Relaxed structures from a DFT study of C on Si's site next to C on Si's site in Si3N4 (P63/m)

They can include metastable forms, forms that only their symmetry keeps from distorting, and reference structures, such as a clean host or a free molecule. Many lattices were held, and may come from another functional. Learned potentials proposed many of the starting structures, and made any amorphous part.

A supercell with the defect (2 C, 48 N and 34 Si atoms, charge +1, net moment 1 μB), relaxed in r2SCAN:
84
Lattice="3.8027 -6.5865 -5.8122 3.8027 6.5865 -5.8122 7.6055 0 5.8122" pbc="T T T"
N 6.251 -1.953 -9.472
N 10.007 -0.203 -9.444
N 6.579 2.173 -9.356
Si 5.402 -1.525 -7.995
Si 10.02 -1.164 -8.007
N 5.22 0.216 -7.969
Si 7.428 2.639 -7.889
Si 9.796 1.493 -6.555
Si 7.821 -2.696 -6.53
N 6.227 -1.996 -6.527
N 9.999 -0.222 -6.54
Si 5.182 1.112 -6.488
N 6.746 2.002 -6.308
N 5.172 -4.617 -5.078
N 8.608 -2.175 -5.066
N 11.415 -2.199 -5.13
Si 5.382 -1.584 -5.052
Si 13.004 -1.502 -5.118
Si 10.024 -1.178 -5.084
N 5.162 0.135 -5.079
N 12.795 0.228 -5.077
N 8.802 1.856 -5.087
C 7.44 1.991 -5.083
N 4.918 4.403 -5.108
N 7.9 4.613 -5.083
Si 6.327 5.458 -5.096
Si 3.572 -3.935 -5.045
N 3.784 -2.224 -5.042
N 6.75 2.006 -3.855
Si 5.18 1.116 -3.675
N 11.358 2.225 -3.671
Si 4.045 3.932 -3.66
Si 6.03 -5.068 -3.642
N 7.627 -4.409 -3.645
Si 7.801 -2.686 -3.605
N 6.194 -2.013 -3.561
N 2.417 -0.199 -3.627
N 9.993 -0.219 -3.632
Si 12.764 1.174 -3.613
Si 9.803 1.494 -3.622
N 3.846 2.207 -3.646
Si 7.45 2.646 -2.281
N 7.596 4.37 -2.308
Si 9.183 5.1 -2.267
N 5.193 -4.624 -2.179
Si 11.2 -3.916 -2.182
N 11.403 -2.194 -2.186
Si 10.009 -1.165 -2.163
Si 2.387 -1.15 -2.18
N 5.228 0.208 -2.205
N 9.02 1.974 -2.182
N 4.829 4.393 -2.18
N 8.568 -2.152 -2.138
Si 5.361 -1.515 -2.089
N 3.76 -2.219 -2.04
N 6.618 2.171 -0.811
N 10.03 4.63 -0.783
Si 8.955 -5.404 -0.721
N 7.545 -4.356 -0.688
N 10.378 -4.411 -0.716
Si 7.745 -2.618 -0.67
N 2.398 -0.196 -0.738
N 10.02 -0.201 -0.722
Si 5.223 1.127 -0.737
Si 2.219 1.527 -0.722
Si 9.856 1.524 -0.722
N 3.83 2.169 -0.705
N 11.459 2.21 -0.729
Si 11.632 3.94 -0.739
N 6.152 -1.862 -0.551
N 8.63 -2.159 0.727
C 5.429 -1.382 0.722
Si 10.035 -1.151 0.734
N 5.332 0.138 0.711
N 9.014 1.982 0.718
Si 7.417 2.666 0.683
N 6.164 -1.846 2.005
Si 7.747 -2.62 2.124
Si 5.216 1.132 2.157
Si 9.84 1.532 2.183
N 6.605 2.176 2.154
N 8.573 -2.153 3.59
N 5.183 0.226 3.635
N 8.998 1.985 3.633

A supercell with the defect (2 C, 48 N and 34 Si atoms, charge +1, net moment 1 μB), relaxed in HSE06:
84
Lattice="3.8027 -6.5865 -5.8122 3.8027 6.5865 -5.8122 7.6055 0 5.8122" pbc="T T T"
N 6.25 -1.955 -9.473
N 10.009 -0.202 -9.444
N 6.579 2.171 -9.355
Si 5.402 -1.527 -7.996
Si 10.022 -1.164 -8.008
N 5.219 0.215 -7.968
Si 7.427 2.639 -7.887
Si 9.794 1.491 -6.554
Si 7.822 -2.696 -6.53
N 6.227 -1.998 -6.528
N 10 -0.223 -6.541
Si 5.182 1.11 -6.487
N 6.746 1.999 -6.303
N 5.172 -4.616 -5.076
N 8.609 -2.176 -5.065
N 11.416 -2.2 -5.131
Si 5.382 -1.587 -5.051
Si 13.003 -1.503 -5.12
Si 10.025 -1.179 -5.085
N 5.163 0.133 -5.077
N 12.794 0.228 -5.076
N 8.794 1.849 -5.086
C 7.437 1.983 -5.082
N 4.916 4.409 -5.108
N 7.907 4.62 -5.083
Si 6.328 5.463 -5.097
Si 3.571 -3.935 -5.044
N 3.784 -2.225 -5.042
N 6.751 2.003 -3.859
Si 5.179 1.115 -3.675
N 11.354 2.228 -3.672
Si 4.045 3.933 -3.66
Si 6.031 -5.066 -3.64
N 7.628 -4.41 -3.645
Si 7.802 -2.687 -3.605
N 6.194 -2.015 -3.559
N 2.418 -0.198 -3.628
N 9.994 -0.221 -3.633
Si 12.761 1.175 -3.612
Si 9.801 1.492 -3.622
N 3.849 2.208 -3.647
Si 7.448 2.645 -2.282
N 7.596 4.369 -2.312
Si 9.182 5.099 -2.27
N 5.192 -4.623 -2.177
Si 11.2 -3.916 -2.182
N 11.403 -2.195 -2.187
Si 10.01 -1.165 -2.164
Si 2.388 -1.15 -2.182
N 5.228 0.208 -2.204
N 9.018 1.972 -2.181
N 4.829 4.394 -2.18
N 8.568 -2.153 -2.137
Si 5.36 -1.516 -2.088
N 3.759 -2.22 -2.038
N 6.616 2.171 -0.811
N 10.029 4.629 -0.785
Si 8.952 -5.403 -0.72
N 7.541 -4.355 -0.685
N 10.377 -4.412 -0.716
Si 7.744 -2.616 -0.669
N 2.399 -0.195 -0.74
N 10.021 -0.2 -0.723
Si 5.223 1.126 -0.737
Si 2.22 1.529 -0.721
Si 9.858 1.526 -0.722
N 3.831 2.169 -0.703
N 11.461 2.211 -0.728
Si 11.632 3.941 -0.739
N 6.152 -1.854 -0.546
N 8.631 -2.159 0.728
C 5.439 -1.373 0.722
Si 10.037 -1.15 0.733
N 5.334 0.135 0.711
N 9.014 1.982 0.719
Si 7.416 2.666 0.683
N 6.164 -1.838 1.998
Si 7.745 -2.618 2.123
Si 5.216 1.13 2.157
Si 9.842 1.533 2.184
N 6.605 2.176 2.153
N 8.572 -2.151 3.589
N 5.182 0.226 3.636
N 8.998 1.986 3.633

A supercell with the defect (2 C, 48 N and 34 Si atoms, charge +1, net moment 1 μB), relaxed in PBEsol:
84
Lattice="3.8027 -6.5865 -5.8122 3.8027 6.5865 -5.8122 7.6055 0 5.8122" pbc="T T T"
N 6.26 -1.962 -9.473
N 10.013 -0.193 -9.447
N 6.564 2.172 -9.353
Si 5.409 -1.54 -7.995
Si 10.028 -1.149 -8.007
N 5.219 0.204 -7.968
Si 7.408 2.638 -7.884
Si 9.788 1.509 -6.551
Si 7.836 -2.7 -6.53
N 6.235 -2.009 -6.527
N 10.004 -0.209 -6.539
Si 5.177 1.103 -6.487
N 6.735 2.006 -6.303
N 5.16 -4.605 -5.077
N 8.619 -2.172 -5.065
N 11.415 -2.201 -5.135
Si 13.009 -1.516 -5.12
Si 10.033 -1.165 -5.084
N 5.162 0.121 -5.078
N 12.789 0.216 -5.077
N 8.792 1.866 -5.087
C 7.428 2.008 -5.083
N 4.937 4.403 -5.109
N 7.908 4.59 -5.081
Si 6.358 5.453 -5.096
Si 3.554 -3.933 -5.043
N 3.783 -2.223 -5.038
Si 5.389 -1.601 -5.049
N 6.74 2.009 -3.859
Si 5.175 1.108 -3.675
N 11.358 2.229 -3.674
Si 4.062 3.934 -3.663
Si 6.023 -5.056 -3.642
N 7.628 -4.411 -3.646
Si 7.816 -2.69 -3.604
N 6.2 -2.029 -3.555
N 2.425 -0.183 -3.627
N 9.999 -0.206 -3.633
Si 12.752 1.163 -3.612
Si 9.795 1.509 -3.628
N 3.849 2.21 -3.645
Si 7.429 2.644 -2.285
N 7.595 4.369 -2.313
Si 9.19 5.083 -2.271
N 5.183 -4.614 -2.179
Si 11.184 -3.915 -2.182
N 11.402 -2.194 -2.189
Si 10.017 -1.151 -2.164
Si 2.393 -1.135 -2.18
N 5.228 0.194 -2.205
N 9.011 1.987 -2.182
N 4.842 4.395 -2.18
N 8.577 -2.145 -2.136
Si 5.367 -1.532 -2.084
N 3.756 -2.219 -2.032
N 6.603 2.166 -0.812
N 10.038 4.62 -0.785
Si 8.943 -5.414 -0.722
N 7.545 -4.353 -0.688
N 10.364 -4.414 -0.716
Si 7.755 -2.616 -0.669
N 2.406 -0.186 -0.734
N 10.027 -0.185 -0.723
Si 5.211 1.11 -0.734
Si 2.212 1.538 -0.719
Si 9.854 1.542 -0.724
N 3.83 2.167 -0.702
N 11.462 2.213 -0.731
Si 11.648 3.942 -0.737
N 6.154 -1.872 -0.539
N 8.644 -2.155 0.727
C 5.424 -1.401 0.724
Si 10.046 -1.136 0.734
N 5.324 0.114 0.711
N 9.008 1.995 0.718
Si 7.401 2.665 0.681
N 6.167 -1.854 1.994
Si 7.756 -2.619 2.122
Si 5.204 1.115 2.153
Si 9.838 1.549 2.184
N 6.592 2.171 2.152
N 8.581 -2.145 3.587
N 5.176 0.211 3.635
N 8.989 1.995 3.634

A supercell with the defect (2 C, 48 N and 34 Si atoms, charge +1, net moment 1 μB), relaxed in RPBE:
84
Lattice="3.8027 -6.5865 -5.8122 3.8027 6.5865 -5.8122 7.6055 0 5.8122" pbc="T T T"
N 6.261 -1.957 -9.473
N 10.007 -0.194 -9.447
N 6.568 2.17 -9.354
Si 5.409 -1.537 -7.996
Si 10.026 -1.151 -8.007
N 5.223 0.206 -7.969
Si 7.411 2.637 -7.886
Si 9.791 1.507 -6.553
Si 7.833 -2.697 -6.53
N 6.235 -2.003 -6.527
N 10.001 -0.211 -6.54
Si 5.177 1.103 -6.488
N 6.736 2.002 -6.308
N 5.16 -4.611 -5.077
N 8.615 -2.168 -5.065
N 11.415 -2.2 -5.134
Si 5.388 -1.599 -5.05
Si 13.009 -1.513 -5.119
Si 10.031 -1.166 -5.084
N 5.161 0.122 -5.078
N 12.794 0.218 -5.077
N 8.797 1.864 -5.087
C 7.43 2 -5.083
N 4.934 4.403 -5.109
N 7.902 4.587 -5.081
Si 6.349 5.456 -5.096
Si 3.556 -3.935 -5.043
N 3.783 -2.224 -5.039
N 6.74 2.005 -3.855
Si 5.175 1.108 -3.674
N 11.359 2.229 -3.674
Si 4.06 3.935 -3.662
Si 6.024 -5.058 -3.642
N 7.628 -4.41 -3.646
Si 7.813 -2.687 -3.605
N 6.2 -2.025 -3.558
N 2.421 -0.185 -3.627
N 9.996 -0.208 -3.633
Si 12.755 1.164 -3.613
Si 9.798 1.507 -3.626
N 3.849 2.21 -3.644
Si 7.432 2.643 -2.284
N 7.595 4.369 -2.313
Si 9.19 5.085 -2.269
N 5.183 -4.617 -2.18
Si 11.187 -3.916 -2.182
N 11.402 -2.193 -2.189
Si 10.015 -1.152 -2.164
Si 2.391 -1.137 -2.18
N 5.231 0.196 -2.205
N 9.011 1.984 -2.182
N 4.838 4.397 -2.179
N 8.574 -2.141 -2.138
Si 5.366 -1.53 -2.087
N 3.756 -2.22 -2.032
N 6.607 2.165 -0.811
N 10.039 4.625 -0.783
Si 8.947 -5.414 -0.721
N 7.546 -4.353 -0.689
N 10.368 -4.416 -0.716
Si 7.754 -2.615 -0.671
N 2.399 -0.187 -0.734
N 10.022 -0.187 -0.723
Si 5.214 1.113 -0.734
Si 2.212 1.537 -0.719
Si 9.854 1.539 -0.723
N 3.83 2.167 -0.702
N 11.462 2.213 -0.732
Si 11.646 3.943 -0.737
N 6.156 -1.87 -0.545
N 8.641 -2.152 0.727
C 5.426 -1.398 0.723
Si 10.044 -1.137 0.733
N 5.33 0.121 0.711
N 9.007 1.99 0.719
Si 7.403 2.664 0.682
N 6.169 -1.852 2
Si 7.755 -2.618 2.123
Si 5.207 1.118 2.155
Si 9.838 1.546 2.184
N 6.595 2.17 2.153
N 8.578 -2.143 3.588
N 5.18 0.213 3.636
N 8.989 1.991 3.633
